Relaxed surfaces of AgGa3As2Te2 (P-4m2)

Miller indices refer to the conventional cell with roughly a = 4.1 Å, c = 12.2 Å. A slab's termination, or an adsorbate's site, needn't be the most stable one. Unless it was free, the lattice is the bulk crystal's, which may come from another functional.

A (001) slab (1 Ag, 2 As, 3 Ga and 2 Te atoms), relaxed in r2SCAN+rVV10 with the first 4 atoms held:
8
Lattice="4.1138 0 0 0 4.1138 0 0 0 24.936" pbc="T T F"
As 0 2.057 10.182
Ga 0 0 11.559
As 2.057 0 12.935
Ga 2.057 2.057 14.306
Te 2.057 0 7.185
Ga 2.057 2.057 8.768
Te 0 2.057 15.975
Ag 0 0 17.699

A (114) slab (5 Ag, 10 As, 15 Ga and 10 Te atoms), relaxed in r2SCAN+rVV10:
40
Lattice="5.8178 0 0 0 16.9715 0 0 0 23.3391" pbc="T T F"
Te 1.172 6.663 6.584
Te 1.623 11.614 7.301
As 1.505 2.539 7.391
As 1.563 15.614 7.533
Ag 0.588 9.058 7.734
Ga 0.319 4.618 7.835
Ga 0.296 13.682 8.146
Ga 0.303 0.61 8.174
Ag 2.455 7.153 8.966
Te 4.106 4.882 9.42
Te 4.265 9.312 9.447
Ga 2.797 2.585 9.492
Ga 2.86 11.508 9.622
As 4.252 0.591 9.706
As 4.279 13.536 9.717
Ga 2.815 15.553 9.672
Te 1.395 7.293 11.592
Ga 5.713 9.439 11.633
As 1.387 11.453 11.617
Ga 5.713 0.571 11.706
Te 1.395 2.718 11.747
Ag 5.683 5.005 11.67
Ga 5.799 13.491 11.67
As 1.387 15.529 11.722
As 4.252 9.42 13.633
As 4.279 13.447 13.622
Ga 2.815 11.43 13.667
Ga 2.86 15.474 13.717
Ga 2.797 7.426 13.847
Te 4.265 0.699 13.892
Te 4.106 5.129 13.919
Ag 2.455 2.858 14.373
Ga 0.303 9.401 15.166
Ga 0.296 13.301 15.193
Ga 0.319 5.392 15.505
Ag 0.588 0.953 15.605
As 1.563 11.368 15.807
As 1.505 7.472 15.948
Te 1.623 15.368 16.038
Te 1.172 3.348 16.755
